Relaxed structures: P42/mnm MnO2(100) on Fm-3m PbS(100)

3 cells of MnO2(100) on 2 of PbS(100), with [010] along [011]; the film is strained by −2.1% and −4.0% in the plane and +3.4% along its normal. The learned potential PET-MAD placed the film on the substrate, for up to three pairs of terminations. DFT then relaxed up to 6 Å on each side of the interface, with the rest of the substrate held and the rest of the film rigid, and the same atoms of each slab alone.

The interface (30 Mn, 60 O, 16 Pb and 16 S atoms), relaxed in r2SCAN+rVV10:
122
Lattice="4.2033 0 0 0 8.4066 0 0 0 60.48" pbc="T T F"
S 0.006 0.008 7.338
Pb 2.106 2.104 7.292
S 0.006 4.211 7.338
Pb 2.106 6.307 7.292
S 2.107 2.099 10.069
Pb 0.003 4.201 10.113
S 2.107 6.302 10.069
Pb 0.003 8.404 10.113
S 0 0 13.222
Pb 2.102 2.102 13.222
S 0 4.203 13.222
Pb 2.102 6.305 13.222
Pb 0 0 16.194
S 2.102 2.102 16.194
Pb 0 4.203 16.194
S 2.102 6.305 16.194
S 0 0 19.166
Pb 2.102 2.102 19.166
S 0 4.203 19.166
Pb 2.102 6.305 19.166
Pb 0 0 22.138
S 2.102 2.102 22.138
Pb 0 4.203 22.138
S 2.102 6.305 22.138
S 4.194 0.01 25.148
S 4.191 4.22 25.12
Pb 2.12 2.107 25.261
Pb 2.12 6.33 25.259
S 2.16 2.149 27.979
S 2.158 6.35 27.991
Pb 0.033 4.175 28.308
Pb 0.036 8.381 28.447
O 3.976 4.5 30.638
O 3.981 7.474 30.658
O 4.047 1.752 30.758
Mn 3.283 5.982 31.604
Mn 3.402 3.159 31.745
Mn 3.403 0.384 31.778
O 2.343 4.555 32.414
O 2.341 7.396 32.429
O 2.36 1.777 32.462
O 0.302 0.38 33.171
O 0.3 3.17 33.153
O 0.343 5.978 33.154
Mn 1.253 4.602 33.934
Mn 1.253 7.352 33.943
Mn 1.265 1.778 33.976
O 2.188 5.976 34.747
O 2.171 0.375 34.756
O 2.171 3.178 34.753
O 0.073 1.777 35.417
O 0.071 4.579 35.406
O 0.071 7.378 35.41
Mn 3.364 0.377 36.22
Mn 3.364 3.179 36.22
Mn 3.364 5.982 36.22
O 2.507 1.77 37.071
O 2.507 4.573 37.071
O 2.507 7.375 37.071
O 0.405 0.37 37.633
O 0.405 3.172 37.633
O 0.405 5.974 37.633
Mn 1.262 1.779 38.483
Mn 1.262 4.581 38.483
Mn 1.262 7.383 38.483
O 2.119 0.386 39.335
O 2.119 3.189 39.335
O 2.119 5.991 39.335
O 0.016 1.788 39.896
O 0.016 4.59 39.896
O 0.016 7.392 39.896
Mn 3.364 0.377 40.748
Mn 3.364 3.179 40.748
Mn 3.364 5.982 40.748
O 2.507 1.77 41.599
O 2.507 4.573 41.599
O 2.507 7.375 41.599
O 0.405 0.37 42.161
O 0.405 3.172 42.161
O 0.405 5.974 42.161
Mn 1.262 1.779 43.011
Mn 1.262 4.581 43.011
Mn 1.262 7.383 43.011
O 2.119 0.386 43.863
O 2.119 3.189 43.863
O 2.119 5.991 43.863
O 0.016 1.788 44.424
O 0.016 4.59 44.424
O 0.016 7.392 44.424
Mn 3.364 0.377 45.275
Mn 3.364 3.179 45.275
Mn 3.364 5.982 45.275
O 2.507 1.77 46.126
O 2.507 4.573 46.126
O 2.507 7.375 46.126
O 0.405 0.37 46.688
O 0.405 3.172 46.688
O 0.405 5.974 46.688
Mn 1.262 1.779 47.539
Mn 1.262 4.581 47.539
Mn 1.262 7.383 47.539
O 2.144 0.377 48.365
O 2.144 3.179 48.365
O 2.144 5.981 48.365
O 0.04 1.778 49.004
O 0.04 4.58 49.004
O 0.04 7.382 49.004
Mn 3.356 0.376 49.821
Mn 3.356 3.178 49.821
Mn 3.356 5.981 49.821
O 2.401 1.777 50.599
O 2.401 4.58 50.599
O 2.401 7.382 50.599
O 0.239 0.377 51.346
O 0.239 3.179 51.346
O 0.239 5.981 51.346
Mn 1.324 1.777 52.089
Mn 1.324 4.579 52.089
Mn 1.324 7.381 52.089
O 1.885 0.376 53.063
O 1.885 3.178 53.063
O 1.885 5.981 53.063

The strained slab of P42/mnm MnO2(100) alone (30 Mn and 60 O atoms), relaxed in r2SCAN+rVV10:
90
Lattice="4.2033 0 0 0 8.4066 0 0 0 35.84" pbc="T T F"
O 4.072 1.778 6.837
O 4.072 4.58 6.837
O 4.072 7.383 6.837
Mn 3.432 0.377 7.77
Mn 3.432 3.179 7.769
Mn 3.432 5.982 7.769
O 2.372 1.778 8.493
O 2.372 4.58 8.493
O 2.372 7.383 8.493
O 0.318 0.377 9.199
O 0.318 3.179 9.199
O 0.318 5.981 9.198
Mn 1.284 1.778 9.98
Mn 1.284 4.58 9.98
Mn 1.284 7.382 9.98
O 2.187 0.377 10.789
O 2.187 3.179 10.789
O 2.187 5.981 10.789
O 0.086 1.778 11.449
O 0.086 4.58 11.449
O 0.086 7.382 11.449
Mn 3.384 0.38 12.261
Mn 3.384 3.182 12.261
Mn 3.384 5.984 12.261
O 2.528 1.773 13.112
O 2.528 4.575 13.112
O 2.528 7.377 13.112
O 0.426 0.372 13.674
O 0.426 3.174 13.674
O 0.426 5.976 13.674
Mn 1.282 1.781 14.524
Mn 1.282 4.583 14.524
Mn 1.282 7.385 14.524
O 2.139 0.389 15.376
O 2.139 3.191 15.376
O 2.139 5.993 15.376
O 0.037 1.79 15.937
O 0.037 4.592 15.937
O 0.037 7.394 15.937
Mn 3.384 0.38 16.788
Mn 3.384 3.182 16.788
Mn 3.384 5.984 16.788
O 2.528 1.773 17.639
O 2.528 4.575 17.639
O 2.528 7.377 17.639
O 0.426 0.372 18.202
O 0.426 3.174 18.202
O 0.426 5.976 18.202
Mn 1.282 1.781 19.052
Mn 1.282 4.583 19.052
Mn 1.282 7.385 19.052
O 2.139 0.389 19.904
O 2.139 3.191 19.904
O 2.139 5.993 19.904
O 0.037 1.79 20.464
O 0.037 4.592 20.464
O 0.037 7.394 20.464
Mn 3.384 0.38 21.316
Mn 3.384 3.182 21.316
Mn 3.384 5.984 21.316
O 2.528 1.773 22.167
O 2.528 4.575 22.167
O 2.528 7.377 22.167
O 0.426 0.372 22.729
O 0.426 3.174 22.729
O 0.426 5.976 22.729
Mn 1.282 1.781 23.579
Mn 1.282 4.583 23.579
Mn 1.282 7.385 23.579
O 2.165 0.379 24.406
O 2.165 3.181 24.406
O 2.165 5.984 24.406
O 0.06 1.78 25.044
O 0.06 4.582 25.044
O 0.06 7.384 25.044
Mn 3.376 0.378 25.862
Mn 3.376 3.181 25.862
Mn 3.376 5.983 25.862
O 2.422 1.78 26.639
O 2.422 4.582 26.639
O 2.422 7.384 26.639
O 0.26 0.379 27.387
O 0.26 3.181 27.387
O 0.26 5.983 27.387
Mn 1.345 1.779 28.13
Mn 1.345 4.581 28.13
Mn 1.345 7.384 28.13
O 1.905 0.378 29.103
O 1.905 3.181 29.103
O 1.905 5.983 29.103
